Relaxed structures from a DFT study of the N vacancy at the threading edge (a-type) dislocation in GaN (P63mc)

They can include metastable forms and reference structures, such as a clean host or a free molecule. Learned potentials proposed many of the starting structures, and made any amorphous part.

The defect in the dipole's cell (Ga340N339, charge +3), relaxed in r2SCAN:
679
Lattice="27.1054 0 -0.0001 1.511 27.6512 -0.0001 0 0 10.3674" pbc="T T T"
Ga 16.194 1.603 0
Ga 12.827 1.758 0.001
Ga 9.429 1.939 0.002
Ga 5.997 2.102 0.002
Ga 11.268 4.529 -0.001
Ga 4.134 4.704 0.012
Ga 7.856 4.719 0.014
Ga 1.941 7.349 0
Ga 10.047 7.394 0.004
Ga 4.791 7.807 0.001
Ga 7.202 7.824 0.004
Ga 14.908 9.937 0
Ga 11.896 10.127 0.003
Ga 2.997 10.396 0
Ga 8.982 10.435 0.005
Ga 5.989 10.636 0.004
Ga 19.516 12.543 0.001
Ga 16.489 12.682 0.003
Ga 13.497 12.89 0.002
Ga 10.528 13.129 0.001
Ga 4.442 13.294 -0.001
Ga 7.518 13.313 0.003
Ga 21.022 15.277 0.004
Ga 18.029 15.399 0.019
Ga 15.063 15.653 0.007
Ga 12.073 15.863 0.004
Ga 9.046 16.027 0.001
Ga 19.553 18.1 0.004
Ga 16.671 18.402 0.026
Ga 13.671 18.605 0.01
Ga 10.612 18.752 0.003
Ga 18.645 21.051 0.001
Ga 15.481 21.299 0.022
Ga 12.307 21.454 0.005
Ga 21.044 23.663 0.019
Ga 17.515 23.879 0.023
Ga 14.131 24.085 0.007
Ga 10.804 24.231 0.001
Ga 19.35 26.476 0.002
Ga 15.946 26.65 0.005
Ga 12.554 26.838 0.003
Ga 9.178 26.987 0
N 19.523 7.008 1.949
N 22.736 7.03 1.948
N 25.964 7.144 1.95
N 5.208 7.801 1.948
N 6.783 7.811 1.95
N 17.974 9.815 1.944
N 21.077 9.78 1.94
N 24.172 9.86 1.937
N 14.9 9.951 1.948
N 11.869 10.138 1.948
N 27.216 10.052 1.939
N 3.037 10.38 1.928
N 8.94 10.419 1.932
N 5.987 10.661 1.917
N 19.523 12.564 1.935
N 22.569 12.588 1.927
N 16.501 12.706 1.945
N 25.58 12.777 1.929
N 13.505 12.911 1.947
N 1.433 13.07 1.93
N 10.531 13.135 1.94
N 4.434 13.302 1.929
N 7.526 13.322 1.932
N 21.029 15.307 1.921
N 24.017 15.476 1.916
N 26.969 15.786 1.925
N 12.086 15.879 1.945
N 2.881 15.996 1.93
N 9.058 16.036 1.939
N 5.967 16.075 1.935
N 19.563 18.137 1.897
N 22.475 18.142 1.885
N 25.362 18.502 1.911
N 1.283 18.701 1.927
N 4.381 18.807 1.936
N 7.509 18.826 1.942
N 10.62 18.76 1.946
N 18.564 21.129 1.923
N 23.476 21.172 1.886
N 26.594 21.351 1.937
N 2.686 21.491 1.94
N 5.901 21.557 1.946
N 27.965 24.089 1.95
N 19.521 1.526 1.962
N 16.195 1.581 1.965
N 22.857 1.572 1.96
N 12.822 1.74 1.966
N 26.252 1.728 1.96
N 2.564 1.913 1.966
N 9.424 1.924 1.97
N 5.998 2.088 1.977
N 17.881 4.275 1.957
N 21.164 4.263 1.955
N 24.474 4.335 1.957
N 14.586 4.367 1.961
N 0.735 4.495 1.963
N 11.241 4.53 1.968
N 4.175 4.709 1.981
N 7.815 4.726 1.984
N 16.318 7.071 1.953
N 13.111 7.208 1.956
N 2.111 7.359 1.956
N 9.873 7.406 1.961
N 18.045 15.44 1.951
N 15.079 15.681 1.95
N 16.685 18.437 1.966
N 13.679 18.62 1.953
N 15.479 21.296 1.976
N 12.309 21.449 1.958
N 9.112 21.541 1.951
N 21.031 23.622 1.988
N 17.516 23.868 1.984
N 24.566 23.901 1.957
N 14.135 24.061 1.967
N 4.203 24.23 1.953
N 10.808 24.213 1.961
N 7.509 24.273 1.957
N 19.353 26.45 1.973
N 22.714 26.453 1.966
N 15.947 26.626 1.969
N 26.144 26.638 1.959
N 2.448 26.82 1.958
N 12.557 26.813 1.966
N 5.835 26.971 1.963
N 9.183 26.969 1.966
Ga 19.915 19.951 2.502
Ga 22.148 19.968 2.458
Ga 17.854 0.665 2.591
Ga 21.191 0.667 2.587
Ga 14.48 0.816 2.594
Ga 24.583 0.823 2.588
Ga 0.886 0.999 2.59
Ga 11.092 0.997 2.596
Ga 4.308 1.165 2.592
Ga 7.685 1.164 2.594
Ga 16.222 3.43 2.591
Ga 19.521 3.375 2.589
Ga 22.827 3.418 2.587
Ga 12.891 3.576 2.594
Ga 26.179 3.56 2.59
Ga 2.475 3.739 2.599
Ga 9.509 3.754 2.602
Ga 5.997 3.949 2.608
Ga 17.909 6.118 2.589
Ga 21.134 6.104 2.587
Ga 14.688 6.209 2.591
Ga 24.37 6.173 2.586
Ga 0.521 6.323 2.587
Ga 11.457 6.363 2.591
Ga 3.802 6.507 2.6
Ga 8.19 6.527 2.603
Ga 19.518 8.845 2.59
Ga 16.402 8.912 2.593
Ga 22.647 8.867 2.587
Ga 25.753 8.98 2.589
Ga 13.325 9.052 2.596
Ga 1.693 9.188 2.597
Ga 10.296 9.244 2.602
Ga 4.604 9.58 2.596
Ga 7.383 9.596 2.598
Ga 17.978 11.646 2.593
Ga 21.055 11.607 2.587
Ga 24.126 11.693 2.583
Ga 14.945 11.796 2.596
Ga 27.146 11.9 2.584
Ga 11.947 11.997 2.595
Ga 3.001 12.217 2.589
Ga 8.975 12.257 2.595
Ga 5.986 12.437 2.596
Ga 19.509 14.376 2.594
Ga 22.569 14.403 2.579
Ga 16.495 14.537 2.6
Ga 25.578 14.61 2.575
Ga 13.52 14.762 2.595
Ga 1.433 14.909 2.581
Ga 10.528 14.975 2.593
Ga 4.442 15.118 2.589
Ga 7.506 15.138 2.592
Ga 21.027 17.104 2.564
Ga 18.056 17.257 2.612
Ga 24.012 17.297 2.551
Ga 15.117 17.525 2.604
Ga 26.936 17.626 2.572
Ga 12.108 17.719 2.596
Ga 2.859 17.824 2.581
Ga 5.95 17.903 2.587
Ga 9.049 17.865 2.591
Ga 16.965 20.257 2.626
Ga 25.094 20.32 2.558
Ga 1.128 20.526 2.574
Ga 13.843 20.451 2.601
Ga 4.312 20.637 2.581
Ga 10.685 20.592 2.592
Ga 7.504 20.657 2.586
Ga 19.161 22.894 2.599
Ga 22.918 22.931 2.568
Ga 15.755 23.12 2.598
Ga 26.329 23.167 2.572
Ga 2.568 23.319 2.578
Ga 12.43 23.28 2.592
Ga 5.867 23.389 2.584
Ga 9.144 23.375 2.588
Ga 21.034 25.537 2.588
Ga 17.605 25.708 2.599
Ga 24.476 25.732 2.585
Ga 14.209 25.894 2.596
Ga 27.889 25.917 2.584
Ga 4.17 26.065 2.586
Ga 7.508 26.11 2.589
Ga 10.84 26.05 2.592
N 19.519 3.392 4.55
N 22.83 3.441 4.548
N 17.909 6.124 4.543
N 21.13 6.112 4.541
N 14.701 6.212 4.544
N 24.357 6.181 4.539
N 0.469 6.322 4.538
N 11.511 6.358 4.543
N 3.638 6.502 4.537
N 8.359 6.521 4.54
N 19.515 8.841 4.534
N 16.398 8.902 4.537
N 22.647 8.861 4.531
N 13.331 9.036 4.538
N 25.75 8.967 4.53
N 1.682 9.165 4.534
N 10.312 9.217 4.541
N 4.565 9.556 4.512
N 7.427 9.573 4.514
N 17.966 11.63 4.532
N 21.055 11.594 4.527
N 24.141 11.673 4.522
N 14.935 11.78 4.537
N 27.164 11.878 4.526
N 11.934 11.971 4.539
N 3.011 12.194 4.521
N 8.969 12.234 4.528
N 5.987 12.397 4.515
N 19.499 14.348 4.524
N 22.583 14.373 4.511
N 16.496 14.53 4.539
N 25.592 14.594 4.514
N 13.515 14.742 4.541
N 1.445 14.89 4.52
N 10.519 14.956 4.534
N 4.45 15.094 4.522
N 7.499 15.114 4.527
N 21.014 17.027 4.493
N 23.995 17.285 4.485
N 15.153 17.515 4.549
N 26.921 17.614 4.517
N 12.12 17.706 4.543
N 2.855 17.812 4.524
N 5.948 17.892 4.53
N 9.049 17.852 4.535
N 20.271 19.864 4.54
N 21.831 19.871 4.526
N 24.94 20.31 4.52
N 28.184 20.525 4.531
N 4.297 20.639 4.535
N 10.705 20.591 4.547
N 7.504 20.659 4.54
N 22.867 22.958 4.543
N 26.305 23.18 4.539
N 2.56 23.337 4.541
N 5.865 23.405 4.545
N 9.147 23.389 4.549
N 27.888 25.948 4.548
N 17.848 0.688 4.559
N 21.197 0.693 4.555
N 14.475 0.841 4.558
N 24.587 0.855 4.551
N 0.892 1.038 4.554
N 11.085 1.03 4.56
N 4.316 1.208 4.562
N 7.678 1.206 4.564
N 16.217 3.448 4.552
N 12.887 3.598 4.555
N 26.182 3.588 4.55
N 2.483 3.777 4.563
N 9.503 3.787 4.567
N 5.997 4.027 4.583
N 18.112 17.267 4.551
N 17.163 20.257 4.593
N 13.909 20.447 4.559
N 19.216 22.9 4.587
N 15.785 23.128 4.565
N 12.442 23.293 4.557
N 21.034 25.568 4.566
N 17.611 25.721 4.567
N 24.471 25.757 4.552
N 14.21 25.917 4.561
N 4.173 26.097 4.551
N 7.508 26.137 4.553
N 10.837 26.078 4.558
Ga 22.421 18.108 5.119
Ga 23.216 21.141 5.14
Ga 26.511 21.346 5.15
Ga 19.521 1.548 5.18
Ga 16.194 1.605 5.183
Ga 22.858 1.6 5.179
Ga 12.827 1.758 5.185
Ga 26.246 1.752 5.18
Ga 2.557 1.93 5.182
Ga 9.43 1.938 5.186
Ga 5.998 2.101 5.185
Ga 17.883 4.288 5.179
Ga 21.161 4.277 5.178
Ga 14.597 4.378 5.18
Ga 24.462 4.35 5.177
Ga 0.709 4.499 5.179
Ga 11.268 4.529 5.183
Ga 4.134 4.703 5.196
Ga 7.856 4.718 5.198
Ga 19.521 7.01 5.178
Ga 22.719 7.033 5.176
Ga 16.333 7.071 5.179
Ga 25.911 7.144 5.175
Ga 13.166 7.205 5.18
Ga 1.942 7.349 5.184
Ga 10.047 7.395 5.188
Ga 4.791 7.807 5.185
Ga 7.203 7.824 5.188
Ga 17.972 9.803 5.182
Ga 21.073 9.77 5.178
Ga 14.91 9.941 5.184
Ga 24.164 9.85 5.177
Ga 27.192 10.046 5.18
Ga 11.897 10.129 5.187
Ga 2.998 10.397 5.184
Ga 8.982 10.436 5.189
Ga 5.989 10.637 5.188
Ga 19.517 12.54 5.183
Ga 22.577 12.565 5.175
Ga 16.497 12.693 5.186
Ga 25.586 12.765 5.172
Ga 13.501 12.895 5.186
Ga 1.437 13.067 5.175
Ga 10.53 13.131 5.185
Ga 4.443 13.295 5.183
Ga 7.519 13.314 5.186
Ga 21.034 15.261 5.172
Ga 18.057 15.427 5.184
Ga 24.019 15.463 5.159
Ga 15.078 15.662 5.192
Ga 26.977 15.773 5.167
Ga 12.081 15.865 5.188
Ga 2.889 15.989 5.176
Ga 9.05 16.027 5.185
Ga 5.967 16.073 5.181
Ga 19.663 18.139 5.237
Ga 16.734 18.418 5.201
Ga 25.327 18.484 5.159
Ga 13.701 18.605 5.194
Ga 1.269 18.693 5.171
Ga 4.376 18.806 5.177
Ga 7.507 18.825 5.181
Ga 10.625 18.752 5.187
Ga 15.578 21.291 5.184
Ga 12.339 21.45 5.187
Ga 2.66 21.497 5.17
Ga 9.119 21.546 5.182
Ga 5.895 21.564 5.177
Ga 21.037 23.693 5.185
Ga 17.536 23.876 5.194
Ga 24.553 23.918 5.173
Ga 14.144 24.076 5.19
Ga 27.956 24.109 5.173
Ga 4.201 24.247 5.176
Ga 10.81 24.226 5.184
Ga 7.509 24.285 5.18
Ga 19.35 26.484 5.185
Ga 22.721 26.491 5.18
Ga 15.948 26.65 5.189
Ga 26.142 26.667 5.179
Ga 2.446 26.845 5.178
Ga 12.557 26.834 5.186
Ga 5.837 26.989 5.181
Ga 9.18 26.985 5.183
Ga 18.916 21.078 5.269
N 22.452 18.085 7.04
N 19.521 1.524 7.146
N 16.196 1.579 7.149
N 22.857 1.571 7.144
N 26.252 1.726 7.144
N 2.564 1.913 7.149
N 17.881 4.274 7.141
N 21.164 4.261 7.139
N 24.474 4.334 7.14
N 14.587 4.366 7.145
N 0.735 4.495 7.147
N 19.523 7.006 7.133
N 22.736 7.029 7.132
N 16.318 7.07 7.136
N 25.964 7.143 7.134
N 13.111 7.208 7.14
N 2.111 7.359 7.139
N 9.875 7.406 7.144
N 5.208 7.801 7.129
N 6.784 7.811 7.131
N 17.974 9.813 7.127
N 21.077 9.777 7.123
N 24.173 9.857 7.121
N 14.901 9.952 7.131
N 11.87 10.139 7.132
N 27.216 10.052 7.122
N 3.036 10.38 7.111
N 8.94 10.42 7.116
N 5.987 10.661 7.1
N 19.523 12.556 7.119
N 22.571 12.579 7.111
N 16.504 12.708 7.127
N 25.58 12.774 7.111
N 13.506 12.912 7.13
N 1.432 13.071 7.113
N 10.532 13.136 7.124
N 4.434 13.303 7.113
N 7.526 13.322 7.116
N 21.03 15.283 7.098
N 18.057 15.438 7.118
N 24.014 15.466 7.093
N 15.085 15.683 7.135
N 26.965 15.788 7.109
N 12.089 15.88 7.129
N 2.879 15.998 7.114
N 9.059 16.036 7.123
N 5.967 16.076 7.119
N 16.708 18.431 7.139
N 25.342 18.503 7.101
N 13.691 18.621 7.135
N 1.276 18.703 7.111
N 4.379 18.807 7.119
N 7.51 18.826 7.125
N 10.625 18.76 7.129
N 23.392 21.166 7.073
N 15.516 21.299 7.134
N 12.323 21.448 7.138
N 26.587 21.359 7.1
N 2.683 21.492 7.121
N 9.117 21.541 7.134
N 5.902 21.556 7.129
N 24.557 23.888 7.139
N 27.963 24.089 7.133
N 4.203 24.229 7.136
N 10.811 24.211 7.145
N 7.511 24.272 7.14
N 26.142 26.634 7.142
N 2.447 26.819 7.141
N 12.559 26.811 7.15
N 5.835 26.97 7.147
N 9.184 26.968 7.15
N 12.825 1.736 7.15
N 9.425 1.923 7.153
N 5.998 2.087 7.161
N 11.242 4.529 7.152
N 4.175 4.709 7.165
N 7.816 4.725 7.167
N 19.623 18.182 7.192
N 18.799 21.052 7.238
N 21.038 23.622 7.169
N 17.537 23.839 7.165
N 14.143 24.055 7.151
N 19.355 26.446 7.156
N 22.714 26.452 7.151
N 15.953 26.617 7.154
Ga 17.853 0.662 7.775
Ga 21.192 0.666 7.772
Ga 14.483 0.811 7.778
Ga 24.582 0.82 7.772
Ga 0.886 0.999 7.774
Ga 11.093 0.995 7.779
Ga 4.308 1.164 7.776
Ga 7.686 1.163 7.777
Ga 16.222 3.428 7.775
Ga 19.52 3.373 7.772
Ga 22.827 3.417 7.771
Ga 12.892 3.574 7.778
Ga 26.178 3.559 7.774
Ga 2.475 3.739 7.783
Ga 9.51 3.753 7.785
Ga 5.997 3.948 7.791
Ga 17.908 6.117 7.773
Ga 21.134 6.103 7.771
Ga 14.688 6.208 7.774
Ga 24.371 6.172 7.77
Ga 0.521 6.322 7.77
Ga 11.457 6.363 7.774
Ga 3.802 6.507 7.784
Ga 8.191 6.527 7.786
Ga 19.518 8.843 7.774
Ga 16.401 8.911 7.777
Ga 22.648 8.865 7.771
Ga 25.753 8.979 7.773
Ga 13.326 9.052 7.779
Ga 1.693 9.188 7.78
Ga 10.296 9.244 7.785
Ga 4.603 9.58 7.779
Ga 7.383 9.596 7.781
Ga 17.976 11.642 7.778
Ga 21.055 11.602 7.772
Ga 24.128 11.688 7.769
Ga 14.946 11.797 7.778
Ga 27.147 11.899 7.768
Ga 11.947 11.998 7.778
Ga 3 12.218 7.773
Ga 8.976 12.258 7.778
Ga 5.986 12.438 7.78
Ga 19.506 14.363 7.779
Ga 22.571 14.388 7.766
Ga 16.5 14.538 7.78
Ga 25.58 14.605 7.76
Ga 13.523 14.763 7.779
Ga 1.431 14.91 7.765
Ga 10.53 14.977 7.776
Ga 4.441 15.118 7.772
Ga 7.507 15.138 7.776
Ga 21.03 17.046 7.777
Ga 18.057 17.235 7.787
Ga 24.023 17.263 7.754
Ga 15.126 17.527 7.786
Ga 26.933 17.626 7.759
Ga 12.113 17.721 7.778
Ga 2.857 17.825 7.765
Ga 5.95 17.903 7.77
Ga 9.052 17.865 7.774
Ga 22.428 19.771 7.804
Ga 16.974 20.254 7.773
Ga 25.131 20.332 7.751
Ga 1.13 20.529 7.755
Ga 13.858 20.453 7.776
Ga 4.312 20.637 7.763
Ga 10.692 20.592 7.772
Ga 7.506 20.657 7.768
Ga 19.19 22.893 7.809
Ga 22.903 22.948 7.774
Ga 15.764 23.118 7.784
Ga 26.329 23.173 7.759
Ga 2.569 23.319 7.762
Ga 12.433 23.279 7.776
Ga 5.868 23.389 7.767
Ga 9.146 23.374 7.772
Ga 21.035 25.537 7.775
Ga 17.612 25.692 7.777
Ga 24.474 25.728 7.767
Ga 14.211 25.89 7.778
Ga 27.89 25.918 7.767
Ga 10.841 26.049 7.775
Ga 4.17 26.064 7.769
Ga 7.509 26.11 7.772
Ga 19.682 19.741 8.357
N 22.037 19.89 9.585
N 17.848 0.681 9.743
N 21.194 0.688 9.739
N 14.476 0.84 9.741
N 24.588 0.857 9.734
N 0.893 1.04 9.737
N 11.085 1.032 9.743
N 4.316 1.21 9.746
N 7.677 1.207 9.748
N 16.218 3.446 9.736
N 19.519 3.39 9.733
N 22.829 3.44 9.732
N 12.887 3.598 9.739
N 26.182 3.589 9.734
N 2.483 3.778 9.747
N 17.91 6.123 9.726
N 21.13 6.111 9.724
N 14.701 6.211 9.728
N 24.357 6.182 9.723
N 0.469 6.323 9.722
N 11.511 6.357 9.727
N 3.637 6.503 9.72
N 8.358 6.521 9.723
N 19.515 8.841 9.718
N 16.398 8.901 9.721
N 22.646 8.863 9.715
N 13.329 9.033 9.722
N 25.748 8.969 9.714
N 1.681 9.165 9.718
N 10.311 9.216 9.724
N 4.564 9.555 9.695
N 7.426 9.572 9.697
N 17.965 11.629 9.717
N 21.054 11.597 9.711
N 24.136 11.679 9.707
N 14.929 11.773 9.72
N 27.162 11.878 9.709
N 11.93 11.968 9.722
N 3.01 12.193 9.705
N 8.967 12.233 9.711
N 5.986 12.396 9.698
N 19.492 14.356 9.71
N 22.57 14.39 9.697
N 16.478 14.512 9.719
N 25.587 14.595 9.698
N 13.503 14.735 9.723
N 1.444 14.888 9.703
N 10.513 14.953 9.717
N 4.449 15.093 9.706
N 7.496 15.113 9.71
N 20.993 17.064 9.69
N 18.015 17.212 9.714
N 23.981 17.287 9.678
N 15.108 17.503 9.73
N 26.924 17.609 9.699
N 12.1 17.702 9.724
N 2.856 17.811 9.707
N 5.946 17.891 9.713
N 9.041 17.85 9.718
N 16.964 20.241 9.733
N 25.043 20.324 9.696
N 13.85 20.448 9.734
N 28.213 20.527 9.711
N 4.304 20.639 9.717
N 10.685 20.59 9.728
N 7.5 20.659 9.723
N 22.89 22.963 9.737
N 26.318 23.185 9.725
N 2.565 23.339 9.725
N 12.432 23.296 9.74
N 5.866 23.407 9.728
N 9.144 23.391 9.733
N 17.61 25.713 9.746
N 24.475 25.761 9.733
N 14.206 25.922 9.743
N 27.891 25.953 9.731
N 4.174 26.099 9.734
N 7.508 26.139 9.737
N 10.834 26.081 9.741
N 9.503 3.788 9.75
N 5.997 4.028 9.767
N 19.196 22.86 9.777
N 15.765 23.127 9.754
N 21.029 25.545 9.752
Ga 22.406 18.153 10.34
Ga 25.333 18.486 10.342
Ga 23.315 21.139 10.308
Ga 19.521 1.546 10.364
Ga 22.857 1.598 10.362
Ga 26.247 1.753 10.363
Ga 2.557 1.932 10.366
Ga 17.884 4.287 10.363
Ga 21.16 4.277 10.361
Ga 14.597 4.377 10.364
Ga 24.462 4.35 10.36
Ga 0.708 4.5 10.363
Ga 19.522 7.01 10.361
Ga 22.719 7.034 10.359
Ga 16.333 7.07 10.363
Ga 25.91 7.145 10.359
Ga 13.165 7.203 10.363
Ga 17.972 9.803 10.366
Ga 21.072 9.772 10.363
Ga 24.162 9.854 10.361
Ga 27.191 10.047 10.364
Ga 22.572 12.575 10.361
Ga 25.584 12.767 10.357
Ga 1.437 13.066 10.359
Ga 24.016 15.471 10.353
Ga 26.976 15.772 10.352
Ga 2.888 15.988 10.36
Ga 5.965 16.072 10.364
Ga 1.272 18.693 10.354
Ga 4.376 18.806 10.36
Ga 7.503 18.825 10.365
Ga 26.559 21.354 10.354
Ga 2.675 21.499 10.356
Ga 9.109 21.548 10.366
Ga 5.896 21.565 10.361
Ga 24.565 23.925 10.362
Ga 27.963 24.116 10.358
Ga 4.203 24.25 10.36
Ga 7.507 24.288 10.364
Ga 22.72 26.483 10.363
Ga 26.144 26.67 10.362
Ga 2.448 26.848 10.363
Ga 5.837 26.991 10.364
